Relaxed point defects in ZnGeO3 (Pnma)

Each is one defect in a periodic cell, named by the atoms that it adds and removes. Nearby atoms may have rearranged, and its site needn't be the most stable one. Unless it was free, the lattice is the bulk crystal's, which may come from another functional.

Ge in place of one O atom (Ge17O47Zn16, charge -2), loosely relaxed in r2SCAN:
80
Lattice="0 0 9.9839 -10.1456 0 0 -5.0728 -7.3144 4.992" pbc="T T T"
O -7.345 -1.877 1.886
O -2.259 -1.831 1.882
Ge -7.578 -0.114 2.417
Ge -2.571 -3.624 2.519
Zn -10.375 -1.852 2.543
Zn -5.28 -1.775 2.544
Ge -2.531 -0.013 2.457
O -9.201 -3.309 3.357
O -4.131 -3.134 3.419
O -4.042 -0.43 3.407
O -9.158 -0.704 3.584
O -11.65 -3.14 3.966
O -6.453 -0.679 3.992
O -6.699 -3.276 4.119
O -1.597 -0.444 4.076
O -10.442 -5.488 4.359
O -5.357 -5.489 4.429
Ge -10.108 -3.665 4.949
Zn -2.761 -1.863 4.926
Zn -7.834 -1.782 4.928
Zn -7.382 -5.487 4.963
Ge -5.076 -3.629 4.978
Ge -5.052 -0.006 4.964
Ge -0.038 -0.041 5.03
Zn -12.472 -5.485 5.085
O -9.9 -1.875 5.617
O -4.776 -1.799 5.604
O -13.566 -7.029 5.713
O -3.423 -3.935 5.707
O -8.529 -6.856 5.875
O -8.536 -4.125 5.878
O -11.049 -6.884 6.459
O -11.059 -4.09 6.451
O -6.003 -6.941 6.575
O -6.004 -4.034 6.574
O -7.334 -1.832 6.873
O -2.277 -1.784 6.879
Zn -9.972 -5.475 7.411
Ge -2.519 -3.546 7.403
Zn -5.134 -5.486 7.536
Ge -7.605 -3.646 7.451
Zn -10.359 -1.886 7.54
Zn -5.304 -1.806 7.533
Ge -7.644 -0.036 7.513
O -7.83 -5.487 7.98
Ge -13.183 -5.489 8.33
O -4.131 -0.345 8.345
O -9.12 -3.235 8.397
O -9.199 -0.529 8.416
O -4.086 -2.949 8.576
O -11.526 -2.987 8.99
O -6.578 -0.517 8.957
O -6.671 -3.214 9.071
O -1.62 -0.387 9.103
O -10.234 -5.489 9.359
O -5.568 -5.487 9.597
Zn -7.517 -5.488 9.946
Zn -2.756 -1.878 9.92
Zn -7.834 -1.792 9.92
Ge -10.124 -3.654 9.959
Ge -5.11 -3.617 10.022
Ge -10.145 -0.028 9.971
Zn -12.39 -5.491 10.379
O -9.845 -1.859 10.601
O -4.826 -1.782 10.606
O -8.584 -6.85 10.921
O -8.581 -4.123 10.918
O -13.735 -6.911 11.025
O -3.583 -4.059 11.014
O -11.18 -6.82 11.484
O -11.176 -4.158 11.485
O -6.021 -6.932 11.633
O -6.018 -4.043 11.635
Zn -9.915 -5.49 12.421
Zn -4.879 -5.488 12.435
Ge -7.6 -7.298 12.481
Ge -7.6 -3.675 12.481
O -7.872 -5.485 13.026
O -12.983 -5.485 13.084
Ge -10.106 -7.307 14.934

Ge in place of one O atom (Ge17O47Zn16, charge +3, atomic moments summing to 0.8 μB), loosely relaxed in r2SCAN:
80
Lattice="0 0 9.9839 -10.1456 0 0 -5.0728 -7.3144 4.992" pbc="T T T"
Ge -0.03 -0.031 0.026
O -7.275 -1.854 1.909
O -2.224 -1.841 1.955
Ge -12.622 -3.684 2.529
Ge -7.606 -3.676 2.528
Zn -10.348 -1.885 2.512
Zn -5.264 -1.88 2.528
Ge -7.617 -0.065 2.468
Ge -2.553 -0.036 2.498
O -4.194 -0.377 3.32
O -9.13 -3.172 3.427
O -4.03 -3.176 3.429
O -9.251 -0.402 3.374
O -11.657 -3.236 4.084
O -6.592 -3.167 4.068
O -6.723 -0.367 4.085
O -1.657 -0.434 4.11
O -10.421 -5.511 4.403
O -5.386 -5.465 4.489
Ge -5.031 -3.663 4.932
Zn -12.469 -5.556 5.016
Zn -7.426 -5.604 4.993
Ge -10.077 -3.693 4.958
Zn -7.794 -1.851 4.967
Zn -2.723 -1.899 4.976
Ge -10.188 -0.067 5.019
O -4.777 -1.784 5.453
O -9.84 -1.848 5.558
O -8.449 -4.096 5.844
O -13.703 -6.854 5.947
O -8.639 -6.882 5.943
O -3.424 -4.053 5.903
O -6.121 -6.856 6.537
O -11.191 -6.849 6.508
O -10.913 -4.119 6.585
O -5.896 -4.077 6.679
O -2.239 -1.861 6.929
O -7.366 -1.817 6.913
Zn -5.414 -1.166 7.223
Zn -9.892 -5.618 7.425
Ge -12.45 -3.72 7.403
Zn -4.83 -5.81 7.529
Ge -7.669 -3.671 7.462
Zn -10.326 -1.825 7.501
Ge -2.54 -0.01 7.501
O -7.901 -5.467 8.047
O -12.985 -5.422 8.043
Ge -4.87 -3.18 7.964
O -4.091 -0.456 8.444
O -9.27 -0.382 8.397
O -9.116 -3.121 8.467
O -11.731 -3.185 9.04
O -6.521 -3.247 9.002
O -6.687 -0.466 9.046
O -1.619 -0.412 9.099
O -10.436 -5.444 9.375
O -5.403 -5.54 9.476
Ge -10.149 -7.255 9.872
Zn -7.808 -1.9 9.943
Zn -12.482 -5.56 9.98
Zn -7.459 -5.568 9.99
Ge -10.123 -3.654 9.992
Zn -2.7 -1.833 10.021
Ge -5.101 -0.025 9.99
Ge -5.052 -3.828 10.28
O -4.746 -1.899 10.527
O -9.865 -1.824 10.56
O -8.464 -4.046 10.849
O -13.719 -6.846 10.928
O -8.669 -6.844 10.949
O -3.376 -4.108 10.9
O -11.189 -6.808 11.52
O -6.094 -6.904 11.558
O -11.027 -4.078 11.585
O -5.978 -4.167 11.74
Zn -9.921 -5.475 12.447
Ge -12.786 -7.282 12.488
Zn -4.904 -5.652 12.568
O -7.92 -5.488 13.046
O -12.995 -5.482 13.078

Ge in place of one O atom (Ge17O47Zn16, charge +1, atomic moments summing to 0.8 μB), loosely relaxed in r2SCAN:
80
Lattice="0 0 9.9839 -10.1456 0 0 -5.0728 -7.3144 4.992" pbc="T T T"
Ge -5.053 -0.004 0.026
O -7.322 -1.859 1.933
O -2.258 -1.815 1.913
Ge -7.617 -3.679 2.529
Ge -7.61 -0.05 2.503
Ge -2.55 -0.013 2.498
Zn -10.38 -1.9 2.556
Zn -5.306 -1.823 2.581
O -9.121 -3.198 3.448
O -4.089 -3.171 3.387
O -9.25 -0.43 3.369
O -4.156 -0.374 3.359
O -11.611 -3.171 3.987
O -6.595 -3.238 4.11
O -6.648 -0.496 4.057
O -1.618 -0.466 4.078
O -10.374 -5.497 4.371
O -5.366 -5.487 4.455
Zn -2.714 -1.892 4.947
Zn -12.419 -5.618 4.996
Zn -7.4 -5.533 5.013
Ge -10.084 -3.685 4.969
Ge -4.993 -3.683 4.955
Zn -7.769 -1.882 5.003
Ge -10.172 -0.04 5.012
O -9.805 -1.841 5.541
O -4.748 -1.81 5.493
O -3.332 -4.095 5.663
O -13.662 -6.93 5.905
O -8.598 -6.834 5.937
O -8.444 -4.068 5.9
O -11.167 -6.84 6.518
O -6.104 -6.837 6.519
O -11.009 -4.154 6.519
O -5.798 -4.051 6.784
O -2.103 -1.79 6.851
O -7.358 -1.832 6.952
Ge -12.549 -3.672 7.331
Zn -5.403 -1.26 7.33
Zn -9.924 -5.547 7.474
Zn -10.299 -1.79 7.479
Ge -2.477 -0.004 7.478
Zn -4.857 -5.811 7.582
Ge -7.662 -3.641 7.565
O -12.98 -5.541 7.999
O -7.91 -5.485 8.042
Ge -4.54 -3.212 8.006
O -9.313 -3.257 8.367
O -9.157 -0.47 8.439
O -3.985 -0.519 8.491
O -6.61 -0.422 9.023
O -11.818 -3.269 9.084
O -1.54 -0.468 9.064
O -6.938 -3.305 9.244
O -10.487 -5.495 9.404
O -5.444 -5.57 9.476
Ge -10.137 -7.277 9.916
Zn -12.559 -5.391 9.943
Zn -7.477 -5.468 9.986
Ge -10.186 -3.647 9.982
Zn -2.725 -1.809 9.982
Zn -7.846 -1.726 9.974
Ge -0.015 -0.021 9.993
Ge -5.209 -3.658 10.133
O -9.876 -1.849 10.576
O -4.802 -1.793 10.623
O -13.619 -6.88 10.858
O -8.583 -6.875 10.925
O -8.681 -4.188 10.997
O -3.562 -4.119 10.958
O -11.16 -4.116 11.535
O -11.094 -6.877 11.565
O -5.97 -6.885 11.61
O -6.069 -4.135 11.647
Zn -9.898 -5.421 12.389
Ge -12.75 -7.264 12.454
Zn -4.866 -5.482 12.49
Ge -2.54 -3.655 12.474
O -12.991 -5.489 13.055
O -7.869 -5.515 13.07

Ge in place of one O atom (Ge17O47Zn16, charge +5, atomic moments summing to 0.8 μB), loosely relaxed in r2SCAN:
80
Lattice="0 0 9.9839 -10.1456 0 0 -5.0728 -7.3144 4.992" pbc="T T T"
O -7.223 -1.981 1.76
O -2.244 -1.823 1.957
Ge -7.575 -0.327 2.198
Zn -10.37 -1.903 2.483
Zn -5.167 -1.946 2.458
Ge -12.642 -3.641 2.592
O -9.147 -0.384 3.352
O -4.193 -0.429 3.387
O -4.021 -3.169 3.503
O -9.092 -3.104 3.463
O -6.548 -3.125 3.945
O -6.838 -0.299 4.016
O -11.69 -3.194 4.119
O -1.666 -0.442 4.065
O -10.461 -5.492 4.403
O -5.389 -5.462 4.429
Zn -2.89 -1.835 4.869
Zn -12.481 -5.476 5.009
Zn -7.424 -5.522 5.016
Ge -10.138 -3.727 4.976
Ge -5.084 -3.644 4.965
Zn -7.817 -2.01 4.965
Ge -0.332 -0.299 5.211
O -9.904 -1.93 5.648
O -4.855 -1.792 5.551
O -8.649 -6.827 5.924
O -8.553 -4.099 5.892
O -13.715 -6.748 5.999
O -3.515 -4.143 6.012
O -11.163 -6.875 6.525
O -6.099 -6.884 6.516
O -6.042 -4.031 6.505
O -11.118 -4.147 6.615
O -2.227 -1.714 6.806
O -7.332 -1.782 6.884
Zn -4.933 -5.453 7.211
Ge -7.659 -7.307 7.439
Zn -9.929 -5.55 7.423
Ge -7.579 -3.681 7.448
Ge -2.464 -3.411 7.388
Zn -5.283 -1.937 7.507
Ge -7.613 -0.013 7.514
Zn -10.324 -1.846 7.618
O -7.84 -5.484 8.071
O -4.239 -0.413 8.332
O -9.27 -0.324 8.335
O -3.941 -3.21 8.42
O -9.034 -3.106 8.432
O -6.479 -3.22 8.941
O -11.604 -3.172 9.044
O -1.627 -0.456 9.028
O -6.726 -0.41 9.096
O -5.018 -5.483 9.234
Ge -13.462 -6.301 9.29
O -10.342 -5.427 9.366
Zn -7.729 -1.955 9.801
Ge -10.193 -7.304 9.958
Zn -7.48 -5.565 10.011
Ge -9.958 -3.556 9.959
Ge -5.001 -3.648 9.958
Zn -2.699 -1.841 9.996
Ge -5.092 -0.017 9.951
Zn -11.985 -4.968 10.307
O -9.767 -1.757 10.547
O -4.728 -1.831 10.512
O -13.903 -6.965 10.902
O -8.458 -4.075 10.857
O -3.405 -4.07 10.931
O -8.722 -6.813 10.96
O -11.32 -6.708 11.394
O -6.24 -6.706 11.491
O -5.927 -4.136 11.513
O -10.962 -3.985 11.624
Ge -7.709 -7.287 12.5
Zn -9.954 -5.581 12.454
Zn -4.868 -5.518 12.482
Ge -7.565 -3.73 12.461
O -12.976 -5.471 13.029
O -7.933 -5.466 13.074
Ge -5.115 -7.3 14.945

Ge in place of one O atom (Ge17O47Zn16, charge -1, atomic moments summing to 0.8 μB), loosely relaxed in r2SCAN:
80
Lattice="0 0 9.9839 -10.1456 0 0 -5.0728 -7.3144 4.992" pbc="T T T"
O -7.34 -1.892 1.869
O -2.25 -1.813 1.9
Ge -7.632 -0.144 2.404
Ge -2.579 -3.602 2.534
Zn -10.378 -1.871 2.518
Zn -5.279 -1.751 2.539
O -9.21 -3.294 3.371
O -4.159 -3.153 3.41
O -4.031 -0.441 3.418
O -9.175 -0.669 3.527
O -11.686 -3.136 4.001
O -6.477 -0.673 3.989
O -6.711 -3.283 4.108
O -1.586 -0.411 4.089
O -10.452 -5.488 4.369
O -5.372 -5.488 4.425
Zn -7.825 -1.796 4.943
Zn -2.781 -1.807 4.911
Zn -7.4 -5.488 4.966
Ge -10.124 -3.664 4.956
Ge -5.09 -3.63 4.971
Ge -10.164 -0.05 5.021
Zn -12.467 -5.485 5.073
O -9.88 -1.868 5.604
O -4.778 -1.804 5.584
O -13.608 -6.98 5.761
O -3.466 -3.988 5.757
O -8.552 -6.838 5.907
O -8.557 -4.141 5.908
O -11.078 -6.892 6.474
O -11.084 -4.082 6.467
O -5.987 -6.924 6.582
O -5.989 -4.052 6.581
O -7.323 -1.848 6.891
O -2.269 -1.764 6.859
Zn -9.923 -5.48 7.375
Ge -2.565 -3.509 7.389
Ge -7.588 -7.307 7.467
Zn -5.039 -5.487 7.484
Ge -7.589 -3.667 7.468
Zn -10.358 -1.909 7.532
Zn -5.303 -1.787 7.507
Ge -7.651 -0.057 7.528
O -7.8 -5.487 8.022
Ge -12.966 -5.494 8.393
O -9.108 -3.221 8.408
O -9.228 -0.51 8.406
O -4.138 -0.362 8.362
O -4.105 -2.988 8.517
O -11.548 -2.988 8.984
O -6.613 -0.522 8.992
O -6.662 -3.249 9.085
O -1.635 -0.377 9.095
O -10.25 -5.488 9.329
O -5.376 -5.488 9.467
Ge -10.134 -7.307 9.945
Ge -10.133 -3.668 9.947
Zn -7.853 -1.851 9.905
Zn -2.75 -1.864 9.935
Zn -7.428 -5.489 9.988
Ge -5.091 -3.608 10.013
Ge -10.16 -0.03 9.965
Zn -12.409 -5.492 10.518
O -9.848 -1.854 10.582
O -4.806 -1.788 10.595
O -8.602 -6.841 10.919
O -8.598 -4.133 10.915
O -13.731 -6.939 11.025
O -3.577 -4.029 11.013
O -11.174 -6.835 11.505
O -11.171 -4.143 11.504
O -6.062 -6.863 11.565
O -6.057 -4.11 11.568
Zn -9.919 -5.488 12.424
Zn -4.886 -5.489 12.448
Ge -7.615 -7.288 12.474
Ge -7.614 -3.685 12.472
O -7.891 -5.484 13.033
O -12.991 -5.485 13.075
Ge -10.124 -7.31 14.942

Ge in place of one Zn atom (Ge17O48Zn15, charge +2), loosely relaxed in r2SCAN:
80
Lattice="0 0 9.9839 -10.1456 0 0 -5.0728 -7.3144 4.992" pbc="T T T"
O -7.292 -1.842 1.897
O -2.211 -1.801 1.934
Zn -10.333 -1.844 2.486
Zn -5.242 -1.827 2.485
Ge -7.565 -0.063 2.506
O -9.186 -3.199 3.408
O -4.129 -3.235 3.375
O -4.116 -0.453 3.414
O -9.193 -0.414 3.352
O -1.553 -0.451 4.049
O -11.778 -3.261 4.124
O -6.66 -3.244 4.064
O -6.657 -0.475 4.081
O -10.404 -5.486 4.418
O -5.384 -5.488 4.396
Ge -5.074 -3.659 4.934
Zn -2.735 -1.779 4.94
Zn -12.437 -5.486 4.998
Zn -7.443 -5.485 4.962
Ge -10.141 -3.66 4.981
Zn -7.796 -1.868 4.995
Ge -10.125 -0.03 4.953
Ge -5.082 -0.002 4.981
O -4.763 -1.87 5.54
O -9.832 -1.834 5.539
O -8.552 -6.864 5.924
O -8.551 -4.106 5.922
O -13.751 -6.742 6.012
O -3.604 -4.229 6.008
O -11.123 -6.859 6.562
O -5.977 -6.777 6.618
O -5.974 -4.2 6.618
O -11.121 -4.111 6.562
O -7.282 -1.858 6.927
O -2.218 -1.816 6.889
Ge -4.722 -5.489 7.323
Ge -7.614 -7.29 7.511
Zn -9.941 -5.484 7.461
Ge -7.613 -3.68 7.512
Ge -2.493 -3.594 7.498
Zn -10.314 -1.83 7.475
Zn -5.259 -1.811 7.479
O -13.038 -5.483 8.035
O -7.909 -5.485 8.104
O -4.12 -3.236 8.346
O -9.191 -3.204 8.405
O -4.111 -0.456 8.401
O -9.199 -0.424 8.367
O -6.627 -3.206 9.044
O -11.731 -3.183 9.076
O -6.704 -0.395 9.114
O -1.586 -0.416 9.053
O -5.274 -5.485 9.163
O -10.49 -5.487 9.4
Ge -5.052 -3.626 9.944
Zn -7.809 -1.876 9.931
Ge -0.001 0.001 9.925
Zn -12.486 -5.486 10.015
Ge -10.156 -3.655 9.972
Zn -2.726 -1.788 9.986
Zn -7.393 -5.485 10.053
O -9.837 -1.784 10.531
O -4.76 -1.819 10.533
O -13.648 -6.872 10.878
O -8.584 -6.893 10.883
O -8.586 -4.079 10.88
O -3.505 -4.103 10.877
O -6.057 -6.813 11.465
O -6.058 -4.158 11.464
O -11.106 -6.889 11.56
O -11.106 -4.083 11.56
Zn -9.965 -5.485 12.447
Zn -4.856 -5.483 12.422
Ge -12.677 -7.312 12.476
Ge -7.615 -7.304 12.453
Ge -12.677 -3.658 12.475
Ge -7.616 -3.667 12.452
O -12.974 -5.484 13.037
O -7.92 -5.484 13.011
Ge -10.141 -7.31 14.965

Ge in place of one Zn atom (Ge17O48Zn15, charge +1, atomic moments summing to 0.9 μB), loosely relaxed in r2SCAN:
80
Lattice="0 0 9.9839 -10.1456 0 0 -5.0728 -7.3144 4.992" pbc="T T T"
O -7.3 -1.836 1.912
O -2.228 -1.818 1.915
Zn -10.348 -1.834 2.51
Zn -5.276 -1.835 2.503
Ge -7.586 -0.019 2.48
Ge -2.572 -0.006 2.504
O -9.17 -3.19 3.411
O -4.11 -3.213 3.38
O -4.126 -0.456 3.415
O -9.209 -0.393 3.366
O -11.716 -3.215 4.059
O -6.635 -3.236 4.068
O -6.66 -0.464 4.063
O -1.575 -0.448 4.056
O -10.432 -5.485 4.41
O -5.364 -5.489 4.408
Zn -12.454 -5.486 4.98
Zn -7.415 -5.488 4.978
Ge -10.139 -3.659 4.975
Ge -5.041 -3.661 4.956
Zn -7.797 -1.861 4.974
Zn -2.734 -1.821 4.958
Ge -10.142 -0.037 4.988
Ge -5.084 -0.01 4.986
O -9.83 -1.828 5.544
O -4.775 -1.847 5.554
O -13.629 -6.872 5.887
O -8.562 -6.869 5.906
O -8.556 -4.096 5.899
O -3.463 -4.081 5.87
O -11.098 -6.874 6.555
O -6.039 -6.84 6.584
O -11.089 -4.088 6.561
O -6.029 -4.141 6.585
O -7.296 -1.844 6.911
O -2.223 -1.82 6.907
Zn -9.963 -5.485 7.46
Ge -4.893 -5.517 7.456
Ge -7.633 -3.658 7.495
Ge -12.664 -3.638 7.472
Zn -10.348 -1.845 7.491
Zn -5.272 -1.825 7.501
Ge -7.609 -0.002 7.47
O -12.928 -5.482 8.061
O -7.916 -5.486 8.065
O -9.19 -3.205 8.409
O -4.119 -3.23 8.374
O -4.104 -0.451 8.4
O -9.187 -0.449 8.37
O -11.721 -3.194 9.054
O -6.643 -3.211 9.051
O -6.654 -0.435 9.055
O -1.573 -0.418 9.06
O -5.371 -5.49 9.312
O -10.444 -5.49 9.408
Zn -7.811 -1.839 9.946
Ge -10.12 -0.001 9.938
Zn -12.449 -5.488 10.015
Zn -7.445 -5.485 10.019
Ge -10.153 -3.65 9.977
Ge -5.064 -3.618 9.972
Zn -2.726 -1.803 9.959
O -9.851 -1.805 10.545
O -4.761 -1.821 10.54
O -13.65 -6.864 10.877
O -8.582 -6.884 10.895
O -8.58 -4.085 10.893
O -3.502 -4.107 10.873
O -11.113 -6.874 11.547
O -6.044 -6.843 11.516
O -11.106 -4.098 11.549
O -6.04 -4.123 11.514
Zn -9.958 -5.488 12.446
Zn -4.852 -5.479 12.433
Ge -7.609 -7.309 12.465
Ge -12.678 -3.654 12.461
Ge -7.606 -3.66 12.464
O -12.977 -5.484 13.022
O -7.923 -5.481 13.023
Ge -10.142 -7.311 14.959
